Relaxed point defects in MoGeFe (F-43m)

Each is one defect in a periodic cell, named by the atoms that it adds and removes. Nearby atoms may have rearranged, and its site needn't be the most stable one. Unless it was free, the lattice is the bulk crystal's, which may come from another functional.

One Mo vacancy (Fe16Ge16Mo15, charge -2, atomic moments summing to 1.9 μB), loosely relaxed in r2SCAN:
47
Lattice="-5.5808 5.5808 -5.5808 5.5808 5.5808 -5.5808 -5.5808 -5.5808 -5.5808" pbc="T T T"
Fe -4.184 6.967 -15.34
Ge -8.342 2.814 -13.974
Fe -4.181 4.179 -12.561
Ge -8.398 0.007 -11.167
Ge -5.581 2.797 -11.161
Ge -2.79 5.582 -11.16
Ge -0.001 8.363 -11.158
Mo -2.776 2.773 -11.148
Fe -4.192 1.398 -9.766
Fe -1.397 4.185 -9.768
Ge -8.35 -2.797 -8.362
Mo -8.381 -0.017 -8.39
Ge -5.58 0.002 -8.368
Mo -2.773 0.025 -8.393
Ge 0 -0.001 -8.358
Mo -5.6 2.807 -8.363
Ge -2.804 2.804 -8.361
Mo -0.019 2.782 -8.388
Ge 2.776 2.78 -8.383
Mo -2.805 5.59 -8.357
Ge -0.001 5.582 -8.374
Mo 0.035 8.383 -8.384
Fe -4.174 -1.398 -6.992
Fe -6.982 1.396 -6.982
Fe -1.401 1.401 -6.979
Fe -4.187 4.176 -6.968
Fe 1.39 4.182 -6.981
Fe -1.389 6.985 -6.986
Fe 4.165 6.965 -6.969
Ge -5.577 -2.804 -5.588
Mo -2.806 -2.806 -5.592
Mo -5.581 -0.007 -5.584
Ge -2.79 0 -5.581
Mo 0 0.002 -5.573
Mo -2.802 2.809 -5.567
Ge 0.001 2.791 -5.58
Mo 2.808 2.811 -5.606
Mo -0.007 5.583 -5.583
Ge 2.784 5.581 -5.58
Fe -1.398 -1.396 -4.188
Fe -4.181 1.398 -4.181
Fe 1.407 1.411 -4.185
Fe -1.39 4.193 -4.193
Fe 4.197 4.214 -4.213
Mo -2.777 -0.017 -2.776
Ge 0.003 0.007 -2.777
Mo 0.018 2.779 -2.78

One Mo vacancy (Fe16Ge16Mo15, charge -4, atomic moments summing to 1.9 μB), loosely relaxed in r2SCAN:
47
Lattice="-5.5808 5.5808 -5.5808 5.5808 5.5808 -5.5808 -5.5808 -5.5808 -5.5808" pbc="T T T"
Fe -4.192 4.197 -12.569
Ge -8.411 0.007 -11.152
Ge -2.725 -0.009 -11.15
Mo -8.377 2.78 -11.156
Ge -5.578 2.797 -11.164
Mo -2.779 2.779 -11.171
Ge 0.005 2.752 -11.151
Ge -2.79 5.584 -11.168
Ge -0.011 8.439 -11.15
Fe -4.188 1.393 -9.778
Fe -1.395 4.185 -9.773
Fe -9.683 1.464 -9.724
Ge -0.004 -0.002 -8.472
Ge -8.382 -2.777 -8.381
Mo -8.386 0.015 -8.392
Ge -5.58 0.003 -8.369
Mo -2.775 -0.019 -8.394
Mo -5.576 2.804 -8.36
Ge -2.78 2.778 -8.381
Mo 0.012 2.777 -8.387
Mo -2.8 5.576 -8.359
Ge 0.002 5.583 -8.377
Mo -0.016 8.387 -8.389
Ge 2.81 2.814 -8.348
Ge -2.82 8.34 -8.339
Fe -4.199 -1.397 -6.973
Fe -6.961 1.401 -6.975
Fe -1.385 1.39 -6.989
Fe -4.149 4.177 -7.001
Fe 1.393 4.201 -6.972
Fe -1.388 6.964 -6.969
Mo -5.58 0.007 -5.584
Ge -2.79 0.004 -5.587
Mo 0 0.002 -5.604
Mo -2.801 2.805 -5.589
Ge -0.001 2.789 -5.586
Mo 2.799 2.805 -5.568
Mo 0.006 5.583 -5.582
Fe -1.392 -1.388 -4.189
Fe -4.186 1.399 -4.197
Fe 1.387 1.387 -4.189
Fe -1.39 4.189 -4.194
Fe 4.079 4.092 -4.109
Mo -2.779 0.009 -2.778
Ge -0.002 -0.001 -2.775
Mo -0.002 2.782 -2.782
Fe -1.415 1.416 -1.417

One Mo vacancy (Fe16Ge16Mo15, charge -1, atomic moments summing to 1 μB), relaxed in r2SCAN:
47
Lattice="-5.5808 5.5808 -5.5808 5.5808 5.5808 -5.5808 -5.5808 -5.5808 -5.5808" pbc="T T T"
Fe -4.173 4.175 -12.56
Fe -1.386 1.38 -12.521
Ge -8.369 0.008 -11.16
Mo -8.386 2.774 -11.197
Ge -5.581 2.795 -11.16
Ge -2.791 5.584 -11.16
Ge -0.005 8.357 -11.162
Mo -2.778 2.773 -11.136
Fe -6.967 -1.395 -9.764
Fe -1.365 -1.355 -9.796
Fe -9.797 1.359 -9.798
Fe -4.193 1.397 -9.766
Fe -1.403 4.187 -9.759
Mo -8.389 -0.034 -8.395
Ge -5.58 0.002 -8.368
Mo -2.771 0.036 -8.395
Mo -5.613 2.808 -8.359
Mo -0.045 2.78 -8.387
Ge 2.749 2.756 -8.41
Mo -2.806 5.604 -8.353
Ge 0 5.583 -8.375
Ge -2.747 8.408 -8.41
Mo 0.045 8.384 -8.388
Ge -8.334 -2.814 -8.346
Ge 0 0.001 -8.34
Ge -2.826 2.818 -8.347
Fe -4.165 -1.395 -6.996
Fe -6.995 1.397 -6.996
Fe -1.407 1.408 -6.979
Fe 1.389 4.172 -6.992
Fe -1.388 6.991 -6.991
Fe -4.192 4.201 -6.942
Ge -5.575 -2.77 -5.582
Mo -5.58 0.002 -5.583
Ge -2.79 0.001 -5.579
Mo 0.001 0.002 -5.57
Mo -2.802 2.81 -5.555
Ge 0.001 2.79 -5.579
Mo 2.806 2.809 -5.617
Mo -0.001 5.582 -5.582
Ge 2.788 5.575 -5.58
Fe -1.411 -1.41 -4.188
Fe -4.176 1.396 -4.177
Fe 1.411 1.413 -4.188
Mo -2.774 -0.022 -2.773
Ge 0.001 0.001 -2.787
Mo 0.033 2.776 -2.778

One Mo vacancy (Fe16Ge16Mo15, charge -3, atomic moments summing to 2.9 μB), loosely relaxed in r2SCAN:
47
Lattice="-5.5808 5.5808 -5.5808 5.5808 5.5808 -5.5808 -5.5808 -5.5808 -5.5808" pbc="T T T"
Ge -8.368 2.792 -13.952
Fe -4.185 4.187 -12.561
Ge -8.399 0.002 -11.162
Ge -2.76 0.002 -11.162
Mo -8.384 2.775 -11.169
Ge -5.58 2.796 -11.161
Mo -2.775 2.774 -11.161
Ge -2.79 5.582 -11.161
Fe -9.741 1.41 -9.755
Fe -4.191 1.393 -9.773
Fe -1.395 4.184 -9.769
Ge -8.368 -2.788 -8.372
Mo -8.385 -0.005 -8.39
Ge -5.58 0.002 -8.367
Mo -2.776 0.006 -8.391
Ge 0.001 0.002 -8.393
Mo -5.589 2.804 -8.361
Ge -2.793 2.791 -8.373
Mo -0.009 2.78 -8.385
Ge 2.788 2.793 -8.37
Mo -2.804 5.586 -8.357
Ge 0 5.583 -8.374
Mo 0.009 8.384 -8.385
Fe -4.184 -1.397 -6.979
Fe -6.976 1.398 -6.979
Fe -1.395 1.397 -6.981
Fe -4.163 4.174 -6.991
Fe 1.392 4.19 -6.976
Fe -1.39 6.975 -6.976
Fe 4.164 6.989 -6.991
Ge -5.579 -2.813 -5.58
Mo -5.58 0.001 -5.584
Ge -2.79 0.002 -5.581
Mo 0.001 0.002 -5.582
Ge -5.581 2.816 -5.581
Mo -2.804 2.809 -5.579
Ge 0 2.789 -5.58
Mo 2.804 2.808 -5.589
Mo 0.001 5.583 -5.582
Fe -1.396 -1.395 -4.187
Fe -4.185 1.397 -4.189
Fe 1.396 1.397 -4.187
Fe -1.39 4.19 -4.191
Fe 4.163 4.174 -4.176
Mo -2.776 -0.004 -2.776
Ge 0 0.002 -2.767
Mo 0.007 2.78 -2.78

One Mo vacancy (Fe16Ge16Mo15, charge -5, atomic moments summing to 0.9 μB), loosely relaxed in r2SCAN:
47
Lattice="-5.5808 5.5808 -5.5808 5.5808 5.5808 -5.5808 -5.5808 -5.5808 -5.5808" pbc="T T T"
Ge -2.835 2.836 -13.995
Fe -4.205 4.205 -12.572
Mo -5.562 0.002 -11.161
Ge -2.668 0.004 -11.161
Ge -0.002 2.671 -11.16
Ge -5.575 2.797 -11.163
Mo -2.776 2.773 -11.197
Ge -2.789 5.577 -11.166
Ge -8.416 0.016 -11.148
Mo -8.38 2.778 -11.138
Ge -0.016 8.434 -11.15
Fe -4.184 1.386 -9.778
Fe -6.955 4.197 -9.765
Fe -1.384 4.177 -9.777
Fe -4.196 6.954 -9.767
Fe -9.644 1.486 -9.681
Ge -0.003 0.005 -8.492
Mo -8.381 0.027 -8.388
Ge -5.576 0 -8.365
Mo -2.777 -0.031 -8.392
Mo -5.568 2.801 -8.363
Ge -2.771 2.771 -8.393
Mo 0.029 2.778 -8.387
Mo -2.799 5.567 -8.362
Ge 0.002 5.578 -8.376
Mo 2.797 5.61 -8.361
Mo -0.027 8.383 -8.384
Ge -2.835 -2.831 -8.329
Ge 2.831 2.835 -8.329
Fe -4.205 -1.406 -6.959
Fe -6.956 1.4 -6.969
Fe -1.385 1.387 -6.99
Fe -4.146 4.17 -6.994
Fe 1.397 4.206 -6.958
Fe -1.388 6.962 -6.969
Mo -5.579 -0.015 -5.583
Ge -2.788 -0.002 -5.586
Mo 0.001 0.001 -5.599
Mo -2.799 2.802 -5.599
Ge 0.002 2.785 -5.585
Mo 2.797 2.805 -5.556
Fe -4.196 1.398 -4.209
Fe -1.387 4.197 -4.204
Fe 4.078 4.08 -4.098
Mo -0.026 2.782 -2.783
Ge -0.015 0.013 -2.728
Fe -1.5 1.487 -1.505

One Mo vacancy (Fe16Ge16Mo15, charge +1, atomic moments summing to 1 μB), loosely relaxed in r2SCAN:
47
Lattice="-5.5808 5.5808 -5.5808 5.5808 5.5808 -5.5808 -5.5808 -5.5808 -5.5808" pbc="T T T"
Fe -6.922 4.234 -15.391
Mo -5.512 2.798 -13.958
Ge -5.584 5.567 -13.892
Fe -4.158 4.166 -12.551
Fe -1.428 6.974 -12.581
Mo -5.563 0.004 -11.161
Mo -8.378 2.778 -11.219
Ge -5.579 2.798 -11.16
Mo -5.576 5.58 -11.156
Ge -2.79 5.584 -11.158
Ge 0 8.333 -11.159
Mo -2.772 2.771 -11.12
Fe 1.286 1.301 -9.862
Fe -4.199 1.409 -9.756
Fe -1.418 4.194 -9.747
Mo -5.513 -2.793 -8.367
Mo -8.377 -0.055 -8.386
Ge -5.579 0.003 -8.366
Mo -2.773 0.046 -8.394
Ge 2.718 2.728 -8.436
Mo -5.641 2.798 -8.366
Mo -0.069 2.803 -8.362
Mo 2.807 5.542 -8.352
Mo -2.805 5.63 -8.353
Ge 0 5.589 -8.378
Ge -2.729 8.419 -8.421
Ge -2.849 2.842 -8.321
Fe -4.158 -1.386 -7
Fe -1.419 1.417 -6.97
Fe 1.378 4.167 -6.999
Fe -1.382 6.993 -6.994
Fe -6.921 -4.226 -6.932
Fe -4.248 4.245 -6.918
Ge -5.583 -2.73 -5.597
Mo -5.576 0.009 -5.585
Ge -2.79 0.005 -5.579
Ge 0 2.786 -5.574
Mo 2.808 2.813 -5.622
Ge -2.75 5.58 -5.586
Ge 2.793 5.58 -5.584
Mo -2.805 2.812 -5.536
Fe -1.428 -1.418 -4.19
Fe -4.162 1.391 -4.167
Fe 1.419 1.419 -4.194
Fe -1.383 4.173 -4.174
Ge 0.002 0.005 -2.832
Ge -2.73 2.743 -2.745

One Fe vacancy (Fe15Ge16Mo16, charge +3, atomic moments summing to 1 μB), relaxed in r2SCAN:
47
Lattice="-5.5808 5.5808 -5.5808 5.5808 5.5808 -5.5808 -5.5808 -5.5808 -5.5808" pbc="T T T"
Ge -8.361 2.793 -13.952
Fe -4.166 4.202 -12.582
Fe -6.991 1.405 -12.546
Ge -8.374 0.005 -11.161
Mo -5.569 0.008 -11.157
Ge -5.59 2.803 -11.175
Mo -2.803 2.782 -11.157
Ge -2.78 5.577 -11.168
Ge -0.011 8.374 -11.167
Mo 0.053 0.063 -11.103
Mo -8.425 2.726 -11.102
Fe -6.991 -1.38 -9.761
Fe -4.186 1.395 -9.769
Fe -1.381 4.169 -9.761
Ge -8.361 -2.787 -8.37
Ge -5.591 -0.012 -8.361
Mo -2.803 0.007 -8.382
Ge -0.001 0 -8.376
Mo -8.425 0.064 -8.44
Mo 0.053 2.725 -8.439
Ge -8.37 2.79 -8.374
Mo -5.568 2.783 -8.381
Ge -2.78 2.803 -8.36
Mo -2.798 5.588 -8.381
Ge -0.01 5.577 -8.37
Mo 0.005 8.364 -8.382
Fe -4.166 -1.417 -6.963
Fe -6.991 1.383 -6.997
Fe -1.38 1.405 -6.997
Fe -4.205 4.205 -6.962
Fe 1.376 4.166 -7.001
Ge -5.579 -2.794 -5.581
Mo -5.572 0.005 -5.577
Ge -2.78 -0.003 -5.587
Mo 0.007 0.007 -5.579
Mo -2.799 2.785 -5.577
Ge -0.011 2.795 -5.587
Mo 2.783 2.782 -5.579
Ge 2.798 5.569 -5.595
Fe -1.411 -1.412 -4.201
Fe -4.185 1.393 -4.19
Fe 1.395 1.395 -4.196
Fe 4.201 4.2 -4.201
Mo -2.796 0.006 -2.802
Ge -0.01 -0.003 -2.791
Mo 0.006 2.782 -2.801
Fe -1.379 1.384 -1.385

One Ge vacancy (Fe16Ge15Mo16, charge -4), relaxed in r2SCAN:
47
Lattice="-5.5808 5.5808 -5.5808 5.5808 5.5808 -5.5808 -5.5808 -5.5808 -5.5808" pbc="T T T"
Fe -4.189 4.187 -12.561
Mo -5.585 0.005 -11.16
Ge -5.578 2.789 -11.161
Mo -2.79 2.791 -11.164
Ge -0.003 2.793 -11.161
Ge -2.791 5.583 -11.164
Fe -4.18 1.392 -9.774
Fe -6.943 4.216 -9.799
Fe -1.4 4.189 -9.774
Fe -1.39 9.769 -9.775
Ge -5.579 0.003 -8.377
Mo -2.791 0.004 -8.376
Ge -0.002 0.002 -8.371
Mo -8.371 0.098 -8.377
Mo -5.689 2.789 -8.377
Ge -2.79 2.791 -8.374
Mo 0.108 2.79 -8.377
Ge -5.578 5.58 -8.37
Mo -2.79 5.575 -8.376
Ge -0.001 5.578 -8.378
Mo 0 8.37 -8.377
Fe -4.19 -1.394 -6.979
Fe -1.398 1.393 -6.979
Fe -4.182 4.187 -6.979
Fe -1.388 6.974 -6.98
Fe -6.942 1.365 -6.949
Fe 1.361 4.216 -6.95
Mo 2.791 2.79 -5.685
Mo -5.576 -0.005 -5.579
Ge -2.79 0 -5.581
Mo 0.005 0.007 -5.591
Ge -5.579 2.796 -5.585
Mo -2.789 2.791 -5.591
Ge -0.001 2.786 -5.585
Ge -2.791 5.582 -5.581
Ge 2.791 5.581 -5.584
Mo -2.791 -2.791 -5.488
Fe -4.219 -4.216 -4.219
Fe -4.193 1.394 -4.194
Fe 1.389 1.392 -4.193
Fe -1.388 4.186 -4.193
Mo -2.79 -0.099 -2.797
Ge -2.79 2.79 -2.794
Mo -0.001 2.79 -2.796
Ge 2.79 2.791 -2.796
Fe -1.391 1.392 -1.398
Mo -0.006 -0.007 -0.011

One interstitial Mo atom (Fe16Ge16Mo17, charge +4, atomic moments summing to 4 μB), loosely relaxed in r2SCAN:
49
Lattice="-5.5808 5.5808 -5.5808 5.5808 5.5808 -5.5808 -5.5808 -5.5808 -5.5808" pbc="T T T"
Ge -5.525 5.512 -13.882
Fe -4.192 4.195 -12.569
Mo -2.891 2.876 -11.266
Ge -8.345 0 -11.156
Mo -5.595 0.006 -11.158
Mo -8.357 2.78 -11.158
Ge -5.604 2.787 -11.156
Ge -2.789 5.599 -11.159
Mo -2.788 8.347 -11.165
Ge 0 8.349 -11.157
Fe -9.763 1.391 -9.767
Fe -4.183 1.396 -9.766
Mo -1.393 1.389 -9.779
Fe -6.975 4.183 -9.77
Fe -1.398 4.192 -9.769
Fe -4.181 6.975 -9.769
Fe -1.389 9.756 -9.768
Mo -8.356 0.003 -8.378
Ge -5.602 0 -8.375
Ge -8.349 2.789 -8.374
Mo -5.595 2.783 -8.377
Mo -2.789 5.601 -8.37
Ge 0.002 5.595 -8.374
Mo 0 8.346 -8.37
Ge -2.789 8.354 -8.374
Mo -2.887 -0.083 -8.269
Ge -2.842 2.855 -8.304
Mo 0.096 2.869 -8.271
Fe -4.19 -1.41 -6.971
Fe -6.975 1.393 -6.979
Fe -1.394 1.393 -6.967
Fe -4.174 4.171 -6.988
Fe 1.404 4.195 -6.97
Fe -1.393 6.974 -6.979
Mo -5.477 5.492 -5.688
Ge -5.52 -2.717 -5.648
Mo -5.582 0.022 -5.584
Ge -2.79 -0.002 -5.559
Mo -0.008 0.007 -5.566
Mo -2.781 2.779 -5.567
Ge 0.002 2.789 -5.56
Ge 2.729 5.505 -5.649
Fe -4.182 1.391 -4.187
Fe -1.394 4.182 -4.189
Mo -2.777 0.007 -2.806
Ge -0.002 0.003 -2.813
Ge -2.787 2.786 -2.81
Mo -0.01 2.777 -2.807
Fe -1.393 1.394 -1.403

One interstitial Mo atom (Fe16Ge16Mo17, charge +6, atomic moments summing to 2 μB), relaxed in r2SCAN:
49
Lattice="-5.5808 5.5808 -5.5808 5.5808 5.5808 -5.5808 -5.5808 -5.5808 -5.5808" pbc="T T T"
Fe -6.963 4.188 -15.348
Ge -5.527 5.508 -13.871
Fe -4.179 4.184 -12.564
Mo -2.906 2.876 -11.271
Mo -5.589 0.008 -11.156
Mo -8.355 2.777 -11.156
Ge -5.615 2.789 -11.161
Ge -2.79 5.604 -11.16
Mo -0.008 5.604 -11.16
Mo -2.783 8.347 -11.161
Ge -0.001 8.345 -11.158
Fe -9.764 1.383 -9.771
Fe -4.182 1.403 -9.766
Mo -1.383 1.39 -9.792
Fe -6.976 4.178 -9.77
Fe -1.407 4.181 -9.769
Fe -4.183 6.974 -9.768
Mo -8.344 0.007 -8.384
Ge -5.602 -0.004 -8.373
Ge -8.353 2.791 -8.373
Mo -5.605 2.779 -8.383
Mo -2.779 5.615 -8.38
Ge 0.004 5.583 -8.374
Mo -0.009 8.333 -8.378
Ge -2.791 8.362 -8.376
Mo -2.893 -0.076 -8.257
Ge -2.84 2.858 -8.298
Mo 0.098 2.862 -8.26
Fe -4.188 -1.407 -6.972
Fe -6.975 1.393 -6.986
Fe -1.398 1.392 -6.963
Fe -4.189 4.184 -6.982
Fe 1.404 4.194 -6.968
Fe -1.392 6.974 -6.986
Ge -5.523 -2.71 -5.651
Mo -5.46 5.491 -5.692
Mo -0.013 0.01 -5.556
Mo -2.776 2.775 -5.556
Ge 0.007 2.793 -5.555
Ge 2.733 5.505 -5.649
Ge -2.748 5.58 -5.58
Ge -2.796 -0.007 -5.549
Fe -4.188 1.392 -4.187
Fe -1.391 4.184 -4.189
Mo -2.781 0.007 -2.804
Ge -0.004 0.003 -2.822
Ge -2.786 2.784 -2.82
Mo -0.009 2.778 -2.808
Fe -1.394 1.393 -1.408

One interstitial Mo atom (Fe16Ge16Mo17, charge +3, atomic moments summing to 1 μB), loosely relaxed in r2SCAN:
49
Lattice="-5.5808 5.5808 -5.5808 5.5808 5.5808 -5.5808 -5.5808 -5.5808 -5.5808" pbc="T T T"
Ge -5.52 5.514 -13.883
Fe -4.191 4.189 -12.564
Mo -2.887 2.887 -11.251
Ge -8.331 0.001 -11.16
Mo -5.582 0.003 -11.16
Mo -8.358 2.78 -11.16
Ge -5.607 2.784 -11.161
Ge -2.789 5.607 -11.16
Mo -0.009 5.594 -11.156
Ge -0.003 8.342 -11.159
Mo -2.781 8.363 -11.159
Fe -9.759 1.38 -9.777
Fe -4.191 1.398 -9.767
Mo -1.394 1.39 -9.777
Fe -6.976 4.179 -9.769
Fe -1.402 4.191 -9.769
Fe -4.184 6.974 -9.768
Fe -1.385 9.756 -9.768
Mo -8.354 0.001 -8.38
Ge -5.599 -0.001 -8.376
Ge -8.365 2.785 -8.376
Mo -5.605 2.783 -8.38
Mo -2.781 5.603 -8.384
Ge 0.003 5.593 -8.373
Ge -2.786 8.355 -8.376
Mo -0.005 8.351 -8.381
Mo -2.878 -0.087 -8.277
Ge -2.852 2.854 -8.304
Mo 0.079 2.878 -8.278
Fe -4.193 -1.404 -6.969
Fe -6.976 1.393 -6.986
Fe -1.4 1.392 -6.968
Fe -4.182 4.181 -6.982
Fe 1.415 4.198 -6.963
Fe -1.392 6.974 -6.987
Mo -5.473 5.481 -5.675
Ge -5.52 -2.725 -5.649
Ge -2.791 -0.002 -5.554
Mo -0.008 0.005 -5.563
Mo -2.779 2.778 -5.558
Ge 0.005 2.789 -5.562
Ge 2.737 5.515 -5.645
Fe -4.184 1.394 -4.187
Fe -1.392 4.178 -4.188
Mo -2.783 0.002 -2.798
Ge -0.004 0.004 -2.814
Ge -2.784 2.784 -2.807
Mo -0.005 2.782 -2.807
Fe -1.392 1.393 -1.405

One interstitial Mo atom (Fe16Ge16Mo17, charge +5, atomic moments summing to 3 μB), relaxed in r2SCAN:
49
Lattice="-5.5808 5.5808 -5.5808 5.5808 5.5808 -5.5808 -5.5808 -5.5808 -5.5808" pbc="T T T"
Ge -5.522 5.51 -13.879
Fe -4.182 4.189 -12.564
Mo -2.902 2.881 -11.258
Ge -8.328 -0.001 -11.158
Mo -5.588 0.007 -11.159
Mo -8.36 2.779 -11.161
Ge -5.614 2.788 -11.159
Ge -2.789 5.605 -11.159
Mo -0.004 5.599 -11.164
Mo -2.787 8.349 -11.165
Ge -0.001 8.34 -11.156
Fe -9.761 1.382 -9.774
Fe -4.188 1.403 -9.768
Mo -1.394 1.389 -9.784
Fe -6.978 4.18 -9.77
Fe -1.405 4.19 -9.768
Fe -4.181 6.975 -9.768
Fe -1.382 9.759 -9.77
Mo -8.35 0.004 -8.379
Ge -5.6 -0.004 -8.377
Ge -8.357 2.79 -8.377
Mo -5.608 2.778 -8.381
Mo -2.781 5.613 -8.378
Ge 0.004 5.59 -8.376
Mo -0.001 8.342 -8.373
Ge -2.789 8.362 -8.377
Mo -2.889 -0.079 -8.269
Ge -2.846 2.861 -8.299
Mo 0.094 2.868 -8.272
Fe -4.188 -1.407 -6.971
Fe -6.976 1.393 -6.989
Fe -1.396 1.394 -6.97
Fe -4.19 4.182 -6.979
Fe 1.403 4.193 -6.971
Fe -1.393 6.973 -6.986
Mo -5.462 5.487 -5.683
Ge -5.52 -2.713 -5.646
Ge -2.792 -0.004 -5.555
Mo -0.01 0.01 -5.563
Mo -2.776 2.773 -5.556
Ge 0.005 2.79 -5.558
Ge 2.731 5.501 -5.648
Fe -4.185 1.391 -4.186
Fe -1.391 4.181 -4.189
Mo -2.781 0.007 -2.802
Ge -0.005 0.004 -2.819
Ge -2.783 2.783 -2.809
Mo -0.006 2.779 -2.803
Fe -1.389 1.39 -1.395

One interstitial Mo atom (Fe16Ge16Mo17, charge +7, atomic moments summing to 1 μB), relaxed in r2SCAN:
49
Lattice="-5.5808 5.5808 -5.5808 5.5808 5.5808 -5.5808 -5.5808 -5.5808 -5.5808" pbc="T T T"
Ge -5.532 5.51 -13.872
Fe -4.177 4.185 -12.566
Mo -2.907 2.883 -11.269
Ge -5.612 2.791 -11.161
Ge -2.79 5.605 -11.159
Mo -0.005 5.609 -11.157
Mo -2.783 8.339 -11.157
Ge 0.001 8.342 -11.157
Mo -5.6 0.013 -11.149
Mo -8.35 2.773 -11.15
Fe -4.179 1.398 -9.761
Mo -1.395 1.38 -9.807
Fe 1.391 1.391 -9.763
Fe -6.973 4.181 -9.77
Fe -1.399 4.186 -9.766
Fe -4.184 6.973 -9.77
Fe -1.388 9.763 -9.766
Mo -8.348 0.01 -8.384
Ge -5.609 -0.006 -8.369
Ge -8.343 2.794 -8.369
Mo -5.602 2.776 -8.382
Mo -2.781 5.612 -8.377
Ge 0.005 5.598 -8.372
Ge -2.79 8.349 -8.374
Mo -0.006 8.336 -8.377
Mo -2.898 -0.088 -8.261
Ge -2.832 2.86 -8.297
Mo 0.108 2.875 -8.265
Fe -4.179 -1.406 -6.975
Fe -6.975 1.393 -6.982
Fe -1.395 1.394 -6.975
Fe -4.192 4.182 -6.983
Fe 1.393 4.192 -6.972
Fe -1.393 6.974 -6.98
Mo -5.459 5.486 -5.691
Ge 2.726 5.496 -5.656
Ge -5.521 -2.706 -5.649
Ge -2.791 -0.004 -5.555
Mo -0.012 0.015 -5.56
Mo -2.776 2.771 -5.561
Ge 0.004 2.791 -5.557
Ge -2.754 5.578 -5.579
Fe -4.184 1.392 -4.189
Fe -1.395 4.182 -4.189
Mo -2.776 0.012 -2.814
Ge -0.003 0.004 -2.82
Ge -2.786 2.783 -2.818
Mo -0.011 2.773 -2.813
Fe -1.392 1.394 -1.397

One interstitial Fe atom (Fe17Ge16Mo16, charge +4, atomic moments summing to 4.1 μB), relaxed in r2SCAN:
49
Lattice="-5.5808 5.5808 -5.5808 5.5808 5.5808 -5.5808 -5.5808 -5.5808 -5.5808" pbc="T T T"
Ge -5.551 5.535 -13.905
Fe -4.185 4.187 -12.566
Mo -8.366 2.786 -11.163
Ge -5.606 2.789 -11.162
Mo -2.874 2.857 -11.23
Ge -2.788 5.597 -11.16
Mo -0.006 5.595 -11.159
Mo -2.781 8.354 -11.158
Ge -0.001 8.351 -11.159
Fe -4.169 1.394 -9.766
Fe -1.394 1.39 -9.778
Fe 1.382 1.393 -9.766
Fe -6.975 4.18 -9.769
Fe -1.394 4.18 -9.768
Fe -4.184 6.974 -9.769
Mo -8.366 -0.003 -8.374
Ge -5.605 -0.003 -8.37
Ge -8.345 2.791 -8.369
Mo -5.584 2.789 -8.373
Mo -2.784 5.594 -8.377
Ge 0.001 5.595 -8.373
Ge -2.788 8.353 -8.374
Mo -0.004 8.355 -8.378
Mo -2.872 -0.068 -8.305
Ge -2.816 2.834 -8.325
Mo 0.083 2.854 -8.306
Fe -4.186 -1.406 -6.974
Fe -6.975 1.393 -6.983
Fe -1.394 1.393 -6.981
Fe -4.184 4.179 -6.983
Fe 1.4 4.191 -6.972
Fe -1.393 6.974 -6.977
Fe 4.187 6.973 -6.973
Ge -5.548 -2.745 -5.626
Ge -2.79 -0.001 -5.565
Mo -0.005 0.002 -5.566
Mo -2.784 2.783 -5.566
Ge 0.002 2.788 -5.565
Mo -5.494 5.51 -5.65
Ge 2.758 5.532 -5.627
Ge -2.762 5.58 -5.58
Mo -0.003 5.58 -5.582
Fe -4.184 1.392 -4.188
Fe -1.393 4.186 -4.188
Fe 4.188 4.188 -4.188
Mo -2.781 0.004 -2.807
Ge -0.001 0.002 -2.808
Ge -2.787 2.785 -2.807
Mo -0.007 2.783 -2.807

One interstitial Fe atom (Fe17Ge16Mo16, charge +3, atomic moments summing to 1 μB), loosely relaxed in r2SCAN:
49
Lattice="-5.5808 5.5808 -5.5808 5.5808 5.5808 -5.5808 -5.5808 -5.5808 -5.5808" pbc="T T T"
Ge -5.553 5.548 -13.916
Fe -4.185 4.185 -12.562
Fe -1.389 1.389 -12.533
Ge -8.343 0.007 -11.155
Ge -5.601 2.782 -11.157
Mo -2.86 2.848 -11.227
Mo -5.576 5.578 -11.159
Ge -2.78 5.592 -11.156
Mo -0.006 5.577 -11.161
Mo -2.781 8.37 -11.162
Ge -0.009 8.352 -11.154
Fe -1.39 -1.37 -9.769
Fe -4.165 1.396 -9.769
Fe -1.402 1.395 -9.775
Fe 1.372 1.389 -9.771
Fe -1.399 4.16 -9.766
Fe -4.181 6.976 -9.767
Mo -8.374 -0.003 -8.373
Ge -5.595 0.001 -8.377
Ge -8.358 2.785 -8.377
Mo -5.584 2.789 -8.375
Mo -2.781 5.586 -8.38
Ge -0.003 5.59 -8.376
Ge -2.782 8.363 -8.378
Mo 0 8.371 -8.377
Mo -2.858 -0.061 -8.314
Ge -2.817 2.821 -8.333
Mo 0.064 2.847 -8.311
Fe -4.187 -1.401 -6.975
Fe -6.976 1.392 -6.985
Fe -1.396 1.393 -6.992
Fe -4.185 4.181 -6.979
Fe 1.399 4.185 -6.977
Fe -1.395 6.973 -6.982
Mo -5.498 5.513 -5.652
Ge -5.551 -2.758 -5.619
Mo -2.795 -2.791 -5.579
Ge -2.786 0.002 -5.568
Mo -2.787 2.788 -5.568
Ge 0 2.786 -5.567
Ge 2.763 5.542 -5.62
Mo 0.007 5.577 -5.582
Fe -1.395 -1.395 -4.188
Fe -4.184 1.392 -4.186
Fe -1.396 4.18 -4.187
Mo -2.786 0 -2.792
Ge -0.006 0.006 -2.806
Ge -2.78 2.781 -2.797
Mo -0.002 2.788 -2.793
